Relaxed surfaces of Bi4O21In6Ga4Sc2 (Cm)

Miller indices refer to the conventional cell with roughly a = 5.8 Å, b = 9.8 Å, c = 18.6 Å, beta = 97.3°. A slab's termination, or an adsorbate's site, needn't be the most stable one. Unless it was free, the lattice is the bulk crystal's, which may come from another functional.

A (001) slab (8 Bi, 8 Ga, 12 In, 42 O and 4 Sc atoms), relaxed in r2SCAN with the first 44 atoms held:
74
Lattice="5.7515 0 0 0 9.7758 0 0 0 33.4031" pbc="T T F"
O 3.951 0 12.028
O 0.913 1.579 11.998
O 3.788 3.309 11.998
O 1.075 4.888 12.028
O 3.788 6.467 11.998
O 0.913 8.197 11.998
Bi 5.624 0 13.782
Bi 2.748 4.888 13.782
O 3.877 0 15.206
O 1.002 4.888 15.206
O 0.525 1.482 15.489
O 3.401 3.406 15.489
O 3.401 6.37 15.489
O 0.525 8.294 15.489
Sc 4.299 1.634 16.399
Sc 1.423 3.254 16.399
Sc 1.423 6.522 16.399
Sc 4.299 8.142 16.399
Ga 1.278 0 16.677
Ga 4.154 4.888 16.677
O 2.381 1.47 17.333
O 5.257 3.418 17.333
O 5.257 6.358 17.333
O 2.381 8.306 17.333
O 5.301 0 17.491
O 2.425 4.888 17.491
O 4.28 1.665 19.244
O 1.404 3.223 19.244
O 1.404 6.553 19.244
O 4.28 8.111 19.244
O 1.412 0 19.395
Ga 5.243 0 19.403
Ga 2.385 1.615 19.36
Ga 5.261 3.273 19.36
Ga 2.367 4.888 19.403
O 4.287 4.888 19.395
Ga 5.261 6.503 19.36
Ga 2.385 8.161 19.36
O 5.242 0 21.311
O 2.41 1.651 21.312
O 5.285 3.237 21.312
O 2.366 4.888 21.311
O 5.285 6.539 21.312
O 2.41 8.124 21.312
Bi 0.054 3.291 7.716
Bi 2.722 4.888 7.671
Bi 0.054 6.485 7.716
O 5.746 0 9.727
O 2.856 4.888 9.742
O 2.89 1.677 9.82
O 0.009 3.344 9.804
O 0.009 6.432 9.804
O 2.89 8.099 9.82
In 1.896 0 10.727
In 4.765 1.567 10.831
In 4.765 8.209 10.831
In 1.937 3.147 10.97
In 1.937 6.629 10.97
In 4.851 4.888 11.111
In 1.44 0 22.244
In 4.281 1.692 22.393
In 4.281 8.084 22.393
In 1.445 3.319 22.468
In 1.445 6.456 22.468
In 4.307 4.888 22.566
O 3.321 0 23.522
O 0.477 1.558 23.479
O 3.329 3.215 23.468
O 0.461 4.888 23.493
O 3.329 6.561 23.468
O 0.477 8.218 23.479
Bi 0.537 1.549 25.62
Bi 0.537 8.227 25.62
Bi 3.177 0 25.694

A (001) slab (8 Bi, 8 Ga, 12 In, 42 O and 4 Sc atoms), relaxed in r2SCAN with the first 36 atoms held:
74
Lattice="5.6711 0 0 0.162 9.9144 0 0 0 31.6074" pbc="T T F"
O 4.716 1.66 12.912
O 4.831 4.928 12.912
O 1.961 6.617 12.912
O 2.077 9.885 12.912
Ga 3.799 0.002 13.027
Ga 3.827 3.321 13.027
Ga 1.044 4.959 13.027
Ga 1.073 8.278 13.027
Ga 0.968 1.646 13.07
O 1.942 3.301 13.063
Ga 3.885 6.603 13.07
O 4.858 8.258 13.063
O 3.779 0.041 14.979
O 0.968 1.645 14.979
O 3.871 3.323 14.979
O 1.025 4.998 14.979
O 3.884 6.602 14.979
O 1.117 8.281 14.979
In 1.898 0.008 16.104
In 4.756 1.663 16.104
In 1.956 3.324 16.051
In 4.815 4.965 16.104
In 2.001 6.62 16.104
In 4.872 8.281 16.051
O 0 0 17.146
O 2.917 4.957 17.146
O 2.855 1.671 17.164
O 0.074 3.307 17.164
O 5.772 6.628 17.164
O 2.991 8.265 17.164
Bi 0.004 0.007 19.621
Bi 2.862 1.665 19.579
Bi 0.066 3.31 19.579
Bi 2.921 4.965 19.621
Bi 5.778 6.622 19.579
Bi 2.982 8.267 19.579
Bi 1.657 0.911 7.257
Bi 3.979 7.111 7.646
O 3.167 5.519 8.826
O 0.322 0.313 8.905
O 2.769 1.706 9.065
O 5.612 6.848 9.112
O 0.144 3.335 9.236
O 3.166 8.241 9.231
Sc 4.785 1.692 9.893
Sc 4.808 4.908 10.085
Sc 1.916 0.03 10.228
Ga 1.814 3.167 10.2
Sc 2.004 6.609 10.203
Ga 4.827 8.172 10.422
O 3.62 3.386 10.9
O 1.145 4.922 10.982
O 0.98 8.31 11.031
O 4.115 9.857 11.002
O 1.007 1.686 11.126
O 3.92 6.654 11.166
O 0.015 0.018 21.728
O 2.876 1.67 21.709
O 0.069 3.322 21.709
O 2.931 4.976 21.728
O 0.122 6.627 21.709
O 2.985 8.279 21.709
In 3.802 0.034 23.084
In 0.998 1.689 23.084
In 3.861 3.336 23.085
In 1.047 4.991 23.084
In 3.914 6.646 23.084
In 1.106 8.293 23.084
O 1.906 0.022 23.897
O 4.77 1.673 23.897
O 1.962 3.328 23.897
O 4.822 4.979 23.897
O 2.016 6.63 23.897
O 4.878 8.285 23.897

A (13-2) slab (16 Bi, 16 Ga, 24 In, 84 O and 8 Sc atoms), relaxed in r2SCAN with the first 53 atoms held:
148
Lattice="9.9157 0 0 -2.0111 18.9972 0 0 0 26.5364" pbc="T T F"
In 3.256 2.874 11.091
O -0.392 9.661 11.134
O 2.796 9.535 11.285
O -0.386 15.935 11.524
O 2.9 15.92 11.535
O 4.544 11.573 11.579
O 7.814 11.587 11.639
O 1.228 11.728 11.577
O 6.209 15.941 11.551
O 4.927 4.137 11.662
O 1.572 4.157 11.747
O 8.349 4.195 11.775
Bi -0.111 6.094 12.163
Ga 1.112 9.071 12.154
Sc 4.546 8.817 12.286
Sc 7.847 8.818 12.293
O 1.282 14.045 13
O 4.561 14.035 12.961
O 7.915 14.036 12.963
O 6.632 2.24 13.149
O 0.008 2.201 13.177
O 3.305 2.249 13.187
O -0.274 8.133 13.326
Ga 1.279 12.138 13.418
Ga 7.876 12.144 13.442
Ga 4.562 12.18 13.411
O 6.192 8.193 13.576
In 6.256 15.303 13.641
In -0.363 15.353 13.621
In 2.939 15.354 13.626
O 3.374 7.943 13.746
Bi -2.004 18.994 13.712
Bi 1.3 18.955 13.728
Bi 4.612 18.952 13.716
In 4.986 3.529 13.793
In 8.26 3.542 13.846
In 1.696 3.598 13.822
O 1.347 10.138 13.771
O 4.612 10.33 13.89
O 7.8 10.203 14.04
O -0.367 12.241 14.334
O 6.232 12.396 14.333
O 1.297 16.61 14.306
O 4.618 16.603 14.279
O 7.905 16.588 14.291
O 0.016 4.805 14.417
O 2.903 12.256 14.395
O 6.576 4.826 14.502
O 3.438 4.863 14.531
Bi 4.893 6.763 14.919
Ga 6.116 9.74 14.91
Sc -0.366 9.485 15.041
Sc 2.935 9.487 15.048
O 4.466 12.501 7.248
O 1.171 12.423 7.339
O 7.79 12.422 7.301
O 0.051 0.827 7.65
O 6.703 0.795 7.691
O 3.327 0.912 7.719
Bi 8.02 17.633 7.837
Bi 4.756 17.565 7.91
Ga 4.431 10.844 8.026
In -0.448 13.683 8.047
Bi 1.384 17.617 7.959
Ga 1.163 10.732 8.095
Ga 7.727 10.754 8.101
In 2.851 13.672 8.1
In 6.171 13.663 8.088
O 4.508 9.034 8.265
In 5.04 1.912 8.433
In 8.307 2.037 8.367
In 1.673 2.078 8.354
O 1.156 8.91 8.35
O 7.583 8.906 8.54
O 7.837 15.001 8.547
O 1.232 15.018 8.568
O 4.546 15.003 8.578
O 0.031 3.28 8.903
O 6.593 3.299 8.92
O 2.942 6.263 8.911
O -0.528 10.912 8.949
O 6.079 11.106 8.945
O 3.526 3.438 9.005
O 2.814 11.021 8.964
Bi 4.664 5.355 9.496
Sc 2.77 8.089 9.493
Ga 5.926 8.69 9.467
Sc -0.483 8.369 9.608
O -0.438 13.367 10.205
O 2.917 13.354 10.25
O 6.216 13.391 10.267
O 1.685 1.508 10.441
O 4.947 1.482 10.539
O 8.245 1.508 10.482
O 4.76 7.562 10.484
Ga -0.451 11.551 10.744
Bi -0.564 18.172 10.704
O 1.133 7.567 10.826
Ga 2.876 11.45 10.772
Ga 6.189 11.533 10.766
In 1.255 14.639 10.831
In 4.55 14.689 10.812
In 7.857 14.711 10.808
Bi 2.731 18.209 10.831
Bi 6.01 18.188 10.77
O 8.291 7.313 10.944
In 0.007 2.83 11.04
In 6.657 2.91 11.058
O 6.263 9.574 11.099
O -0.206 14.749 15.732
O 2.962 14.731 15.849
O 6.101 14.771 15.765
O 1.678 2.864 15.934
O 4.94 2.864 16.023
O 8.241 2.871 15.957
O 1.239 8.576 16.023
O 4.819 8.828 16.045
Ga -0.39 12.879 16.207
Ga 6.32 12.856 16.196
Ga 2.979 12.855 16.252
O 6.594 10.812 16.397
In 7.883 15.901 16.406
In 1.291 16.143 16.397
In 4.574 16.171 16.383
In 0.041 4.221 16.506
O 8.44 8.452 16.505
O -0.476 10.961 16.522
Bi 1.519 0.474 16.586
Bi 8.16 0.509 16.587
Bi 4.83 0.665 16.576
In 3.291 4.316 16.596
In 6.73 4.427 16.594
O 2.868 10.517 16.942
O 4.982 5.492 16.994
O 4.65 12.499 16.972
O 7.91 13.321 17.006
O -0.442 17.203 16.998
O 6.278 17.238 16.992
O 2.918 17.275 17.016
O 1.321 12.646 17.102
O 8.444 5.347 17.339
O 1.618 5.372 17.262
Bi 0.192 7.464 17.535
Sc 4.947 10.371 17.532
Ga 1.128 10.679 17.496
Sc 7.992 9.976 17.781
O 0.15 9.556 18.598
O 6.317 9.908 18.778

A (110) slab (12 Bi, 12 Ga, 18 In, 63 O and 6 Sc atoms), relaxed in r2SCAN with the first 45 atoms held:
111
Lattice="5.6711 0 0 -1.2261 18.579 0 0 0 29.5695" pbc="T T F"
O 2.474 9.628 11.767
O 0.716 11.688 11.909
Ga 2.601 11.65 11.925
O 2.645 13.589 12.147
In 0.73 14.654 12.268
O 4.519 15.762 12.376
Bi -1.16 18.162 12.65
O 0.08 1.923 12.907
In 3.861 3.019 13.013
Sc 3.588 8.524 13.223
O -0.06 9.461 13.249
O 2.003 4.121 13.258
O 3.605 11.355 13.509
O 1.966 7.287 13.551
Ga -0.182 11.466 13.553
O -0.201 13.401 13.811
In 3.589 14.523 13.904
O 1.69 15.559 14.013
Bi 1.695 18.017 14.298
O 2.921 1.693 14.553
In 0.997 2.83 14.687
O 4.74 3.919 14.782
Bi 2.852 5.703 14.887
O 4.46 7.42 14.891
Sc 0.772 8.338 14.869
O 2.688 9.42 15.027
O 0.735 11.166 15.187
Ga 2.659 11.325 15.191
O 2.658 13.221 15.404
In 0.775 14.337 15.549
O 4.546 15.389 15.676
Bi -1.119 17.79 15.941
O 0.095 1.55 16.214
In 3.905 2.703 16.35
O 2.019 3.739 16.373
O 1.906 7.252 16.384
Ga 3.565 8.444 16.416
O -0.28 9.072 16.693
O 3.632 11.132 16.835
Ga -0.153 11.094 16.851
O -0.109 13.033 17.073
In 3.646 14.098 17.194
O 1.764 15.206 17.302
Bi 1.756 17.606 17.575
O 2.996 1.367 17.833
O 1.443 16.4 7.489
Bi 1.498 18.468 7.521
O 2.724 2.412 8.028
In 1 3.393 8.321
O 5.057 4.642 8.408
O 2.619 10.055 8.473
O 0.514 11.565 8.645
O 4.841 7.915 8.677
Sc 0.64 9.364 8.689
Ga 2.341 11.901 8.814
O 2.427 13.738 8.837
In 0.785 15.124 8.927
Bi 4.423 18.305 9.113
O 4.583 16.106 9.2
O -0.028 2.101 9.669
In 3.804 3.318 9.667
O 1.921 4.467 9.938
Sc 3.515 8.847 9.949
Bi -0.016 6.223 9.985
O 1.548 8.005 10.015
O -0.353 9.927 10.345
O 3.495 11.778 10.327
Ga -0.303 11.896 10.286
O -0.208 13.791 10.424
In 3.539 14.786 10.483
O 1.707 15.932 10.74
Bi 1.627 18.341 10.828
O 2.86 2.053 11.29
In 1.015 3.22 11.444
O 4.796 4.232 11.415
O 4.649 7.717 11.535
Ga 0.658 8.913 11.598
In 1.109 2.461 17.911
Sc 0.877 7.954 18.092
O 4.919 3.494 18.161
O 2.87 8.905 18.153
O 0.837 10.866 18.422
Ga 2.707 10.881 18.43
O 4.923 6.741 18.466
O 2.676 12.842 18.687
In 0.816 13.974 18.892
O 4.571 14.991 18.996
O 0.101 1.027 19.414
Bi -1.097 17.287 19.399
O 2.05 3.36 19.65
In 3.927 2.25 19.687
O 1.894 6.854 19.7
Bi 0.211 5.152 19.786
O -0.006 8.911 19.823
Sc 3.826 7.81 19.85
O 3.631 10.624 20.031
Ga -0.144 10.812 20.114
O -0.178 12.731 20.313
In 3.563 13.547 20.508
O 1.926 14.896 20.531
In 1.118 2.021 21.03
Bi 1.806 17.114 20.973
O 2.831 0.946 21.069
Ga 0.987 7.896 21.07
O 5.172 3.23 21.165
O 5.211 6.757 21.264
O 2.584 8.666 21.578
Ga 2.526 10.542 21.595
O 0.691 10.681 21.763
O 2.851 12.299 22.075
In 0.704 12.916 22.575

A (010) slab (12 Bi, 12 Ga, 18 In, 63 O and 6 Sc atoms), relaxed in r2SCAN:
111
Lattice="5.7515 0 0 -2.4179 18.4617 0 0 0 28.0058" pbc="T T F"
O -0.201 13.61 7.23
Bi 3.295 18.346 7.28
O 0.052 2.265 7.432
O 3.213 15.868 7.38
In 1.498 14.768 7.46
In 1.78 3.328 7.642
O -0.381 9.964 7.563
O 1.73 11.438 7.598
O 3.38 4.605 7.724
Ga -0.104 11.795 7.651
Sc 1.707 9.262 7.9
O 3.364 7.936 8.041
Bi 0.425 18.331 8.777
In -1.41 14.775 8.909
O 0.43 15.901 8.923
In 4.682 3.391 8.983
O 2.824 2.142 9.094
Ga 4.558 9.058 9.055
O -1.279 12.054 9.124
O 2.415 13.762 9.114
O 0.822 4.468 9.156
O 0.681 8.117 9.175
Ga 2.579 11.864 9.202
Bi 2.644 6.242 9.329
O 2.75 9.974 9.475
Bi 3.292 18.365 10.486
O 3.639 4.462 10.617
O 3.363 15.992 10.595
O -0.138 2.263 10.68
O -0.497 9.892 10.707
O -0.428 13.9 10.74
In 1.442 14.973 10.695
In 1.757 3.351 10.788
O 1.45 11.805 10.806
Ga -0.432 11.909 10.784
Sc 1.49 8.945 10.942
O 3.236 7.804 10.953
In 4.674 3.412 12.319
O 2.405 13.917 12.344
In -1.444 14.998 12.322
O 0.484 16.075 12.337
Bi 0.424 18.427 12.263
O 2.781 2.303 12.38
O 0.802 4.472 12.392
Sc 4.262 8.903 12.364
O -1.467 11.916 12.356
Ga 2.401 11.956 12.41
O 0.519 8.012 12.586
O 2.392 9.933 12.596
Bi 5.72 0.024 14.003
O -0.086 2.279 14.003
In 1.842 3.483 14.003
O 3.825 4.491 14.003
Bi -0.178 6.352 14.003
O 3.876 7.712 14.003
Ga 1.239 9.26 14.003
O -0.465 10.081 14.003
Ga -0.506 11.997 14.003
O 1.408 12.022 14.003
O -0.495 13.935 14.003
In 1.441 14.972 14.003
O 3.351 16.04 14.003
O 0.519 8.012 15.42
O 2.392 9.933 15.41
O 2.781 2.303 15.626
O 0.802 4.472 15.614
Sc 4.262 8.903 15.642
O -1.467 11.916 15.65
Ga 2.401 11.956 15.596
In 4.674 3.412 15.687
O 2.405 13.917 15.661
In -1.444 14.998 15.683
O 0.484 16.075 15.669
Bi 0.424 18.427 15.742
O 3.236 7.804 17.053
Sc 1.49 8.945 17.064
In 1.757 3.351 17.217
O 1.45 11.805 17.2
Ga -0.432 11.909 17.222
O -0.138 2.263 17.326
O -0.497 9.892 17.299
O -0.428 13.9 17.266
In 1.442 14.973 17.31
O 3.639 4.462 17.388
O 3.363 15.992 17.411
Bi 3.292 18.365 17.52
O 2.75 9.974 18.531
Bi 2.644 6.242 18.677
O 0.822 4.468 18.849
O 0.681 8.117 18.831
Ga 2.579 11.864 18.804
O 2.824 2.142 18.912
O -1.279 12.054 18.882
O 2.415 13.762 18.892
In 4.682 3.391 19.023
Ga 4.558 9.058 18.951
In -1.41 14.775 19.096
O 0.43 15.901 19.082
Bi 0.425 18.331 19.229
O 3.364 7.936 19.964
Sc 1.707 9.262 20.106
O 3.38 4.605 20.282
In 1.78 3.328 20.364
O -0.381 9.964 20.443
O 1.73 11.438 20.408
Ga -0.104 11.795 20.355
In 1.498 14.768 20.546
O 0.052 2.265 20.574
O 3.213 15.868 20.626
Bi 3.295 18.346 20.725
O -0.201 13.61 20.775

A (001) slab (12 Bi, 12 Ga, 18 In, 63 O and 6 Sc atoms), relaxed in r2SCAN with the first 54 atoms held:
111
Lattice="5.6711 0 0 2.5926 14.8716 0 0 0 33.3617" pbc="T T F"
O 1.915 0.029 12.912
O 1.799 3.298 12.912
O 4.669 4.986 12.912
O 4.554 8.255 12.912
O 1.753 9.943 12.912
O 7.308 13.212 12.912
Ga 0.911 1.636 13.027
Ga 0.882 4.956 13.027
Ga 3.665 6.593 13.027
Ga 3.637 9.913 13.027
Ga 6.42 11.55 13.027
Ga 6.391 14.87 13.027
O 4.697 1.656 13.063
Ga 3.723 3.312 13.07
O 1.78 6.614 13.063
Ga 6.477 8.269 13.07
O 4.535 11.571 13.063
Ga 3.561 13.226 13.07
O 0.955 1.634 14.979
O 3.722 3.312 14.979
O 0.863 4.916 14.979
O 3.709 6.591 14.979
O 6.477 8.27 14.979
O 3.617 9.873 14.979
O 6.464 11.548 14.979
O 3.56 13.227 14.979
O 6.372 14.831 14.979
In 4.71 1.633 16.051
In 1.839 3.294 16.104
In 4.653 4.95 16.104
In 1.794 6.59 16.051
In 4.594 8.251 16.104
In 1.736 9.907 16.104
In 4.548 11.547 16.051
In 7.348 13.209 16.104
In 4.491 14.864 16.104
O 0 0 17.146
O 2.755 4.957 17.146
O 5.509 9.914 17.146
O 2.829 1.65 17.164
O 5.61 3.286 17.164
O 5.583 6.607 17.164
O 2.693 8.243 17.164
O 2.667 11.564 17.164
O 5.448 13.2 17.164
Bi 2.82 1.647 19.579
Bi 5.616 3.292 19.579
Bi 2.759 4.95 19.621
Bi 5.575 6.604 19.579
Bi 2.7 8.249 19.579
Bi 5.514 9.907 19.621
Bi 2.658 11.561 19.579
Bi 5.454 13.206 19.579
Bi 2.597 14.864 19.621
Bi 3.8 3.005 7.602
Bi 3.785 12.959 7.697
O 3.012 4.466 8.86
O 2.916 14.439 8.862
O 2.898 11.636 9.039
O 5.375 13.063 9.05
O 3.09 1.624 9.08
O 5.515 9.93 9.144
O 5.487 3.132 9.154
O 2.628 8.202 9.18
O 5.637 6.603 9.25
Sc 4.549 8.251 9.927
Sc 1.715 9.791 10.025
Sc 4.676 5.061 10.142
Sc 1.81 3.339 10.175
Ga 1.668 6.816 10.172
Ga 4.677 11.33 10.162
Sc 4.533 14.818 10.218
Ga 4.66 1.781 10.347
Sc 7.451 13.161 10.28
O 3.94 0.062 10.982
O 0.821 1.551 10.982
O 0.992 4.99 10.994
O 3.458 6.494 10.975
O 3.647 10.004 11.044
O 6.39 11.585 11.032
O 6.482 8.247 11.124
O 3.643 13.182 11.123
O 3.715 3.212 11.157
O 2.815 1.609 21.805
O 5.625 3.33 21.803
O 2.729 4.99 21.821
O 8.236 14.826 21.823
O 5.474 6.687 21.854
O 2.806 8.298 21.924
O 5.587 9.902 21.896
O 2.755 11.508 21.943
O 5.373 13.119 21.872
In 6.545 8.17 22.902
In 6.48 11.632 22.912
In 3.653 9.903 22.974
In 0.96 1.658 23.105
In 3.772 3.273 23.101
In 3.671 6.516 23.101
In 3.544 13.301 23.079
In 3.798 0.016 23.152
In 0.893 4.909 23.152
O 4.749 1.649 23.992
O 1.891 3.3 23.993
O 4.671 4.973 24.015
O 1.796 6.666 23.998
O 7.352 13.154 24.004
O 4.5 14.846 24.02
O 7.271 9.896 24.187
O 4.743 8.474 24.251
O 4.719 11.275 24.288
Bi 5.653 9.868 25.53
